Relaxed surfaces of CaNaP (P-62m)

Miller indices refer to the conventional cell with roughly a = 7.4 Å, c = 4.3 Å. A slab's termination, or an adsorbate's site, needn't be the most stable one. Unless it was free, the lattice is the bulk crystal's, which may come from another functional.

A (10-11) slab (18 Ca, 18 Na and 18 P atoms), relaxed in r2SCAN with the first 20 atoms held:
54
Lattice="8.5531 0 0 2.1654 13.3319 0 0 0 25.7344" pbc="T T F"
Na 1.386 2.663 11.081
Na 6.746 9.329 11.081
Ca 4.569 3.884 11.39
Ca 9.928 10.55 11.39
Na 6.746 6.331 11.953
Na 3.552 12.997 11.953
P 7.525 3.605 12.272
P 4.331 10.271 12.272
P 3.248 1.556 12.867
Ca 1.375 5.466 12.867
P 8.607 8.222 12.867
Ca 6.734 12.131 12.867
P 4.331 6.173 13.462
P 9.69 12.839 13.462
Na 5.889 1.822 13.782
Na 2.695 8.488 13.782
Ca 0.606 1.985 14.344
Ca 5.966 8.651 14.344
Na 3.552 3.701 14.653
Na 8.911 10.367 14.653
Na 7.413 1.618 7.365
Na 4.596 5.622 8.089
Ca 2.706 2.869 8.213
Ca 8.063 9.376 8.231
Na 10.018 11.949 8.266
P 5.45 2.823 8.794
P 2.255 9.388 8.882
P 1.011 0.664 9.051
P 6.493 7.229 9.232
Ca 4.517 11.033 9.421
Ca 7.702 4.553 9.498
P 2.208 5.036 9.894
P 7.54 11.702 9.853
Na 3.833 0.646 9.982
Na 9.251 7.342 10.122
Ca 3.858 7.64 10.623
Ca 6.997 0.999 10.712
Ca 3.493 11.596 15.011
Ca 6.683 4.907 15.119
Na 3.522 0.52 15.68
Na 8.95 7.175 15.678
P 1.214 4.546 15.862
P 6.538 11.233 15.861
Ca 3.616 6.501 16.294
Ca 8.837 13.309 16.251
P 5.33 2.595 16.527
P 2.169 9.391 16.652
P 0.873 0.632 16.934
P 6.327 7.242 16.855
Ca 2.651 2.772 17.525
Na 4.794 9.445 17.464
Ca 7.97 9.401 17.498
Na 7.82 3.053 17.642
Na 2.747 11.674 18.352

A (10-10) slab (6 Ca, 6 Na and 6 P atoms), relaxed in r2SCAN:
18
Lattice="4.3036 0 0 0 7.3916 0 0 0 26.7158" pbc="T T F"
Ca 2.152 1.976 7.725
P 0 3.555 8.23
Na 0 6.308 8.324
P 2.152 7.358 9.973
Ca 2.152 4.362 10.166
Na 0 1.718 10.263
Na 0 6.46 11.61
P 0 3.692 12.381
Ca 2.152 1.523 12.82
Ca 2.152 5.219 13.896
P 0 7.388 14.335
Na 0 2.765 15.106
Ca 2.152 0.666 16.55
Na 0 5.414 16.453
P 2.152 3.662 16.743
Na 0 2.612 18.392
P 0 7.251 18.485
Ca 2.152 5.672 18.991

A (10-11) slab (9 Ca, 9 Na and 9 P atoms), relaxed in r2SCAN with the first 11 atoms held:
27
Lattice="7.3916 0 0 3.6958 7.7135 0 0 0 25.4257" pbc="T T F"
Ca 9.559 6.717 10.773
Na 5.589 2.401 11.081
Ca 5.863 5.799 11.39
Na 0.901 1.105 11.953
P 3.696 0.63 12.272
Ca 3.057 3.602 12.867
P 7.392 3.602 12.867
P 3.696 6.573 13.462
Na 8.293 6.098 13.782
Ca 5.863 1.405 14.344
Na 5.589 4.802 14.653
Na 9.175 7.402 7.369
Ca 6.06 3.647 8.193
Na 4.623 6.515 8.247
P 7.288 6.126 8.805
P 7.26 1.206 9.051
Ca 3.027 1.193 9.526
P 3.808 4.153 9.79
Na 8.458 3.761 10.067
Ca 2.138 0.422 15.258
Na 8.472 3.422 15.697
P 3.793 3.048 15.792
Ca 2.951 6.062 16.335
P 7.376 5.943 16.513
P 7.205 1.109 16.865
Ca 6.038 3.575 17.493
Na 4.419 0.647 17.656

A (11-21) slab (12 Ca, 12 Na and 12 P atoms), relaxed in r2SCAN with the first 18 atoms held:
36
Lattice="8.5531 0 0 -1.0285 8.4911 0 0 0 24.8674" pbc="T T F"
P 7.525 5.274 10.314
P 4.331 8.104 10.314
Ca 5.89 2.655 10.556
Ca 1.927 6.166 10.556
Na 2.944 0.968 10.998
Na 0.607 3.039 10.998
Ca 7.286 8.222 11.231
P 3.248 3.665 11.716
Na 5.11 5.766 11.75
P 7.525 2.057 13.118
P 1.137 7.717 13.118
Ca 5.121 0.119 13.36
Ca -0.498 5.098 13.36
Na 5.11 3.412 13.801
Na 2.773 5.483 13.801
Ca 1.927 2.175 14.035
P 5.413 6.109 14.519
Na 7.275 8.21 14.554
P 5.542 2.868 7.744
P 2.181 5.846 7.744
Ca 3.725 0.167 7.929
Ca -0.282 3.718 7.929
Na 7.012 0.645 8.029
Na -0.203 7.039 8.029
Na 2.864 3.232 8.359
Ca 4.888 5.516 8.556
P 1.021 1.153 8.912
P 4.391 1.711 15.987
Ca 7.484 2.488 15.978
P 1.171 4.565 15.987
Ca 1.57 7.729 15.978
Ca 3.929 4.434 16.423
Na 7.512 6.05 16.943
Na 5.102 8.185 16.943
P 0.277 0.313 17.131
Na 1.978 2.232 17.774

A (20-21) slab (12 Ca, 12 Na and 12 P atoms), relaxed in r2SCAN with the first 15 atoms held:
36
Lattice="7.3916 0 0 3.6958 10.7266 0 0 0 24.4529" pbc="T T F"
Ca 5.863 0.147 10.918
P 3.696 8.18 10.934
Na 0.901 2.521 11.331
Ca 3.057 5.18 11.362
P 7.392 5.18 11.362
Na 8.293 7.838 11.394
P 3.696 2.18 11.79
Ca 5.863 10.213 11.806
Na 5.589 6.906 12.646
P 7.392 0.906 13.503
Ca 5.863 3.6 13.487
Na 8.293 5.975 13.899
Ca 3.057 8.633 13.931
P 7.392 8.633 13.931
Na 4.597 0.565 13.962
Na 5.597 0.203 7.369
Na 8.241 4.1 8.209
P 3.618 4.895 8.492
Na 4.879 9.753 8.506
Ca 9.576 7.315 8.744
P 7.539 1.463 8.863
Ca 3.004 1.882 9.053
P 7.541 9.378 9.068
Ca 5.711 6.731 9.458
Na 5.678 3.413 9.89
P 3.711 5.593 14.233
Ca 2.315 3.003 14.581
Na 5.734 10.356 15.547
Ca 5.742 6.953 15.797
P 7.434 4.466 16.031
Ca 6.826 1.438 16.273
P 4.009 1.634 16.373
Ca 2.256 6.271 16.585
P 3.666 8.711 16.747
Na 8.446 9.743 17.109
Na 4.988 3.936 17.302

A (0001) slab (36 Ca, 36 Na and 36 P atoms), relaxed in r2SCAN:
108
Lattice="12.8026 0 0 0 14.7832 0 0 0 27.9307" pbc="T T F"
P 0.862 7.736 7.212
P 6.967 11.322 7.423
Ca 9.373 12.845 7.694
Ca 3.329 9.276 7.865
Ca 6.216 13.998 7.924
Ca 2.714 5.902 7.98
Ca 9.016 9.37 7.98
Ca 0.032 10.212 7.954
Na 12.653 4.448 8.289
Na 1.979 1.172 9.188
Na 10.969 1.306 9.33
Na 8.301 4.969 9.325
Na 11.385 6.998 9.374
P 10.716 11.175 9.448
Na 6.32 9.212 9.538
Na 4.689 11.907 9.543
Na 0.162 13.031 9.501
P 8.487 14.707 9.542
Na 6.497 1.924 9.629
Na 4.915 4.758 9.733
P 2.061 10.972 9.75
P 2.25 3.868 9.768
P 4.197 7.452 9.82
P 4.4 14.772 9.838
Na 1.411 8.103 9.926
P 8.585 7.592 9.99
Na 7.899 11.851 9.998
P 10.674 3.929 10.051
P 0.061 0.174 11.426
Ca 0.081 3.278 11.647
Ca 10.235 13.433 11.639
Ca 3.761 2.212 11.742
P 6.518 3.836 11.668
Ca 2.698 13.305 11.742
Ca 9.057 2.384 11.793
Ca 12.771 10.397 11.85
Ca 2.544 5.925 11.929
Ca 6.437 6.878 11.851
Ca 3.711 9.573 11.932
P 6.226 11.038 11.875
Ca 6.351 14.135 11.851
P 12.706 7.459 12.016
Ca 9.134 9.48 11.965
Ca 10.179 5.95 12.057
Na 11.298 1.06 13.721
P 10.65 11.221 13.735
P 8.563 0.096 13.75
Na 1.533 0.983 13.799
Na 6.394 1.956 13.84
Na 0.003 13.061 13.763
P 4.25 0.049 13.923
Na 4.812 4.643 13.87
Na 7.95 12.063 13.869
P 2.109 3.763 13.966
P 4.25 7.441 14.007
P 2.109 11.154 13.965
Na 7.95 4.671 14.062
Na 1.533 8.374 14.132
Na 6.394 9.348 14.09
Na 4.812 12.035 14.06
P 10.65 3.829 14.196
Na 0.003 5.67 14.168
P 8.563 7.488 14.18
Na 11.298 8.452 14.21
P 12.706 0.067 15.915
Ca 10.179 13.342 15.874
Ca 9.134 2.089 15.966
Ca 3.711 2.182 15.998
Ca 2.544 13.316 16.001
Ca 12.771 3.006 16.081
P 6.226 3.646 16.056
Ca 6.351 6.744 16.08
Ca 9.057 9.776 16.138
Ca 6.437 14.269 16.08
Ca 2.698 5.914 16.188
Ca 3.761 9.604 16.189
Ca 10.235 6.041 16.292
Ca 0.081 10.669 16.284
P 6.518 11.228 16.263
P 0.061 7.566 16.505
P 8.585 0.201 17.941
Na 7.899 4.459 17.932
P 10.674 11.321 17.88
Na 1.411 0.711 18.005
P 4.197 0.06 18.11
P 4.4 7.381 18.093
P 2.061 3.581 18.181
P 2.25 11.259 18.163
Na 4.915 12.15 18.197
Na 6.497 9.316 18.302
Na 6.32 1.821 18.392
Na 4.689 4.516 18.388
Na 0.162 5.639 18.429
P 8.487 7.316 18.388
P 10.716 3.784 18.482
Na 10.969 8.698 18.6
Na 8.301 12.36 18.606
Na 11.385 14.39 18.557
Na 1.979 8.563 18.743
Na 12.653 11.839 19.642
Ca 9.016 1.978 19.951
Ca 0.032 2.82 19.977
Ca 6.216 6.606 20.007
Ca 2.714 13.293 19.951
Ca 3.329 1.885 20.065
Ca 9.373 5.453 20.237
P 6.967 3.93 20.508
P 0.862 0.345 20.718
